Relaxed structures from a DFT study of a Ru vacancy in a stack of amorphous SiO2 between Ru(0001) electrodes with 1.1 more O per nm²

They can include metastable forms and reference structures, such as a clean host or a free molecule. Learned potentials proposed many of the starting structures, and made any amorphous part.

A periodic cell (O74Ru74Si36), relaxed in r2SCAN:
184
Lattice="9.7515 0 0 0.3751 9.7442 0 0.5397 -0.2174 29.5115" pbc="T T T"
Ru 2.39 1.148 0.031
Ru 5.039 1.816 0.011
Ru 0.518 3.116 0.025
Ru 8.444 5.016 0.018
Ru 3.899 6.281 0.03
Ru 9.562 0.441 0.08
Ru 7.681 2.466 0.064
Ru 3.21 3.764 0.052
Ru 5.817 4.4 0.065
Ru 1.358 5.703 0.065
Ru 6.582 6.959 0.082
Ru 9.205 7.639 0.087
Ru 2.068 8.319 0.126
Ru 4.698 8.878 0.063
Ru 7.321 9.562 0.069
Ru 1.308 0.071 2.129
Ru 3.937 0.707 2.08
Ru 6.562 1.362 2.074
Ru 9.194 1.998 2.11
Ru 2.063 2.665 2.065
Ru 4.69 3.296 2.081
Ru 7.314 3.962 2.118
Ru 9.936 4.595 2.101
Ru 2.824 5.247 2.122
Ru 5.452 5.902 2.095
Ru 8.057 6.557 2.119
Ru 3.592 7.84 2.149
Ru 6.207 8.494 2.121
Ru 8.826 9.142 2.135
Ru 0.906 7.179 2.151
Ru 2.469 1.152 4.244
Ru 5.081 1.787 4.244
Ru 0.581 3.085 4.249
Ru 1.33 5.674 4.242
Ru 9.578 0.496 4.256
Ru 7.7 2.43 4.256
Ru 3.206 3.729 4.253
Ru 5.823 4.387 4.262
Ru 8.458 5.043 4.26
Ru 3.973 6.329 4.253
Ru 6.582 6.982 4.299
Ru 9.203 7.628 4.277
Ru 2.084 8.282 4.252
Ru 4.715 8.938 4.251
Ru 7.318 9.586 4.268
Ru 1.338 0.047 6.38
Ru 3.966 0.715 6.415
Ru 6.569 1.351 6.409
Ru 9.21 2.003 6.388
Ru 2.066 2.642 6.39
Ru 4.696 3.301 6.421
Ru 7.338 3.937 6.409
Ru 9.978 4.594 6.38
Ru 2.837 5.239 6.405
Ru 5.484 5.915 6.41
Ru 8.063 6.546 6.419
Ru 0.98 7.189 6.375
Ru 3.59 7.847 6.394
Ru 6.222 8.465 6.412
Ru 8.834 9.151 6.402
Ru 9.637 0.532 8.438
Ru 2.493 1.099 8.448
Ru 0.542 3.14 8.444
Ru 1.377 5.676 8.43
Ru 3.908 6.307 8.433
Ru 2.035 8.285 8.447
Ru 4.681 8.964 8.438
Ru 5.072 1.824 8.45
Ru 7.719 2.326 8.451
Ru 3.178 3.723 8.454
Ru 5.825 4.36 8.465
Ru 8.45 4.967 8.468
Ru 9.262 7.721 8.453
Ru 7.363 9.55 8.5
O 7.949 8.084 10.013
O 7.581 5.418 10.18
Si 7.892 6.784 10.999
O 9.355 6.715 11.759
O 6.688 6.922 12.068
O 5.256 9.042 12.513
O 2.444 0.657 12.805
O 4.181 6.576 12.96
Si 5.525 7.494 12.999
O 1.705 5.68 13.069
Si 0.534 6.827 13.069
O 1.289 8.258 13.241
Si 3.961 0.308 13.379
O 4.749 1.649 13.841
Si 3.157 5.653 13.825
O 3.875 4.202 14.02
Si 2.15 9.398 13.96
O 9.271 6.774 14.332
O 6.064 7.491 14.514
O 3.667 9.061 14.544
O 10.011 2.773 14.717
O 7.808 4.47 14.728
Si 4.208 2.837 14.837
O 0.984 0.384 15.169
O 2.791 6.246 15.297
O 2.822 2.277 15.42
Si 8.543 5.835 15.392
Si 1.292 1.911 15.643
Si 8.885 3.556 15.558
O 5.247 3.028 16.073
Si 6.144 7.337 16.105
O 9.607 4.906 16.21
O 7.575 6.639 16.382
O 8.357 2.557 16.746
O 4.955 6.418 16.725
Si 3.33 6.605 16.765
O 6.14 8.797 16.773
O 1.046 2.29 17.211
O 3.026 8.147 17.17
Si 5.514 2.763 17.663
O 2.604 5.723 17.933
O 6.206 1.322 17.963
Si 9.413 2.59 18.027
Si 6.098 9.552 18.195
O 6.465 3.87 18.344
O 4.077 2.842 18.402
O 4.211 -0.089 18.743
O 9.088 4.027 18.721
Si 3.309 8.694 18.671
O 2.039 9.553 19.098
O 9.474 1.531 19.255
Si 7.62 4.47 19.288
O 7.332 6.056 19.294
O 6.949 8.716 19.275
Si 2.728 6.018 19.546
O 3.618 7.391 19.616
Si 3.54 3.093 19.899
Si 1.1 1.027 19.983
O 2.154 2.267 20.101
Si 7.462 7.443 20.109
O 3.336 4.675 20.177
O 1.44 6.372 20.439
O 9.021 7.686 20.381
O 7.616 3.88 20.803
O 4.697 2.691 20.974
O 0.787 0.39 21.416
Si 9.985 6.865 21.379
O 6.704 7.249 21.536
O 9.306 5.533 22.006
Si 8.437 4.177 22.161
O 3.544 1.045 22.505
Si 4.613 2.261 22.521
O 9.377 2.935 22.65
O 10.25 7.89 22.605
Si 1.247 9.321 22.801
Si 6.655 7.879 23.023
O 7.718 9.136 23.061
O 5.953 1.619 23.151
O 5.185 8.503 23.246
O 7.332 4.36 23.316
O 2.659 8.744 23.323
O 4.139 3.499 23.457
Si 4.012 9.548 23.538
O 0.502 0.725 23.903
Si 6.922 0.649 24.01
Si 9.482 2.144 24.079
O 6.92 6.767 24.176
O 8.027 1.655 24.586
Si 7.06 5.216 24.65
O 3.789 0.521 24.982
Si 4.209 4.12 24.953
O 3.26 5.402 25.113
O 10.081 3.151 25.206
O 6.302 -0.161 25.258
O 5.711 4.602 25.309
O 8.243 5.015 25.727
O 3.659 2.979 26.005
Si 9.636 4.351 26.25
O 0.953 5.581 26.244
Si 3.854 1.421 26.311
O 2.751 7.67 26.346
Si 2.499 6.045 26.399
Si 6.393 9.543 26.835
O 5.316 1.293 27.088
O 5.116 8.543 27.244
O 2.787 0.59 27.253
Si 3.41 8.639 27.504
O 7.743 9.217 27.585
O 9.5 3.728 27.75
O 3.095 5.457 27.804

A periodic cell (O74Ru74Si36), relaxed in r2SCAN:
184
Lattice="9.7515 0 0 0.3751 9.7442 0 0.5397 -0.2174 29.5115" pbc="T T T"
Ru 2.376 1.148 0.025
Ru 5.025 1.814 0.005
Ru 0.504 3.116 0.019
Ru 3.195 3.762 0.047
Ru 8.429 5.014 0.013
Ru 3.885 6.28 0.025
Ru 9.548 0.439 0.075
Ru 7.666 2.464 0.059
Ru 5.803 4.398 0.06
Ru 1.345 5.701 0.058
Ru 6.567 6.956 0.076
Ru 9.191 7.638 0.081
Ru 2.054 8.319 0.117
Ru 4.685 8.876 0.058
Ru 7.308 9.559 0.067
Ru 1.293 0.068 2.122
Ru 3.922 0.705 2.075
Ru 6.547 1.359 2.07
Ru 9.179 1.996 2.105
Ru 2.048 2.663 2.06
Ru 4.675 3.294 2.076
Ru 7.299 3.959 2.112
Ru 9.921 4.593 2.096
Ru 2.808 5.245 2.116
Ru 5.438 5.9 2.09
Ru 8.042 6.554 2.113
Ru 0.892 7.177 2.144
Ru 3.576 7.838 2.142
Ru 6.192 8.491 2.116
Ru 8.811 9.139 2.13
Ru 2.453 1.149 4.237
Ru 5.066 1.783 4.238
Ru 0.565 3.083 4.244
Ru 3.19 3.726 4.248
Ru 1.314 5.671 4.237
Ru 3.957 6.326 4.247
Ru 2.069 8.279 4.246
Ru 4.699 8.935 4.245
Ru 9.562 0.493 4.25
Ru 7.685 2.428 4.251
Ru 5.807 4.384 4.256
Ru 8.442 5.041 4.255
Ru 6.567 6.979 4.293
Ru 9.187 7.625 4.271
Ru 7.302 9.583 4.262
Ru 1.322 0.043 6.374
Ru 3.949 0.711 6.408
Ru 6.553 1.348 6.403
Ru 9.193 2 6.382
Ru 2.05 2.638 6.383
Ru 4.679 3.296 6.414
Ru 7.322 3.935 6.405
Ru 9.96 4.59 6.377
Ru 2.82 5.235 6.399
Ru 5.468 5.912 6.404
Ru 8.047 6.542 6.413
Ru 0.965 7.186 6.368
Ru 3.574 7.843 6.387
Ru 6.206 8.462 6.406
Ru 8.818 9.149 6.396
Ru 9.621 0.529 8.432
Ru 2.477 1.096 8.442
Ru 5.054 1.817 8.444
Ru 7.702 2.326 8.446
Ru 0.526 3.135 8.439
Ru 3.163 3.719 8.448
Ru 1.361 5.672 8.424
Ru 3.892 6.303 8.427
Ru 9.248 7.719 8.445
Ru 2.02 8.283 8.441
Ru 4.664 8.958 8.432
Ru 5.797 4.35 8.455
Ru 8.434 4.967 8.467
Ru 7.348 9.55 8.495
O 7.952 8.088 10.012
O 7.63 5.419 10.204
Si 7.917 6.796 11.01
O 9.38 6.752 11.769
O 6.708 6.93 12.074
O 5.286 9.058 12.524
O 2.472 0.672 12.812
O 4.197 6.6 12.963
Si 5.548 7.507 13.005
O 1.724 5.697 13.076
Si 0.557 6.849 13.08
O 1.32 8.275 13.255
Si 3.989 0.325 13.387
O 4.774 1.669 13.844
Si 3.178 5.672 13.828
O 3.9 4.223 14.018
Si 2.179 9.417 13.971
O 9.293 6.795 14.342
O 6.086 7.496 14.52
O 3.697 9.083 14.556
O 10.029 2.79 14.717
O 7.828 4.491 14.732
Si 4.229 2.858 14.837
O 1.01 0.405 15.177
O 2.813 6.261 15.302
O 2.842 2.303 15.418
Si 8.564 5.854 15.399
Si 1.313 1.933 15.646
Si 8.903 3.574 15.559
O 5.266 3.049 16.075
Si 6.163 7.349 16.112
O 9.627 4.922 16.213
O 7.597 6.656 16.391
O 8.376 2.575 16.747
O 4.975 6.431 16.733
Si 3.35 6.619 16.771
O 6.155 8.812 16.775
O 1.067 2.314 17.213
O 3.047 8.162 17.174
Si 5.53 2.779 17.663
O 2.62 5.739 17.938
O 6.221 1.338 17.962
Si 9.431 2.609 18.027
Si 6.115 9.567 18.197
O 6.481 3.884 18.344
O 4.092 2.857 18.402
O 4.229 -0.073 18.749
O 9.104 4.045 18.724
Si 3.327 8.709 18.675
O 2.056 9.568 19.101
O 9.491 1.547 19.253
Si 7.634 4.486 19.288
O 7.342 6.071 19.294
O 6.968 8.732 19.275
Si 2.745 6.033 19.551
O 3.634 7.406 19.622
Si 3.555 3.107 19.899
Si 1.115 1.043 19.984
O 2.169 2.282 20.103
Si 7.476 7.457 20.109
O 3.353 4.689 20.179
O 1.458 6.385 20.446
O 9.037 7.694 20.379
O 7.628 3.895 20.802
O 4.712 2.703 20.974
O 0.795 0.405 21.415
Si 9.998 6.875 21.381
O 6.719 7.263 21.535
O 9.32 5.543 22.008
Si 8.447 4.189 22.162
O 3.555 1.056 22.5
Si 4.623 2.272 22.52
O 9.383 2.945 22.65
O 10.257 7.903 22.607
Si 1.255 9.334 22.799
Si 6.665 7.892 23.023
O 7.727 9.149 23.063
O 5.962 1.633 23.154
O 5.194 8.515 23.241
O 7.339 4.373 23.314
O 2.668 8.755 23.317
O 4.143 3.509 23.455
Si 4.02 9.559 23.534
O 0.511 0.737 23.903
Si 6.929 0.661 24.012
Si 9.489 2.154 24.079
O 6.926 6.779 24.176
O 8.036 1.665 24.589
Si 7.063 5.227 24.648
O 3.794 0.531 24.978
Si 4.211 4.129 24.95
O 3.259 5.409 25.111
O 10.088 3.163 25.205
O 6.304 -0.149 25.257
O 5.713 4.614 25.305
O 8.245 5.023 25.726
O 3.664 2.987 26.003
Si 9.638 4.36 26.248
O 0.952 5.592 26.242
Si 3.855 1.428 26.309
O 2.749 7.678 26.34
Si 2.499 6.053 26.396
Si 6.016 -0.197 26.834
O 5.314 1.297 27.09
O 2.784 0.596 27.246
O 5.112 8.549 27.238
Si 3.407 8.646 27.499
O 7.741 9.218 27.582
O 9.499 3.733 27.746
O 3.092 5.462 27.8
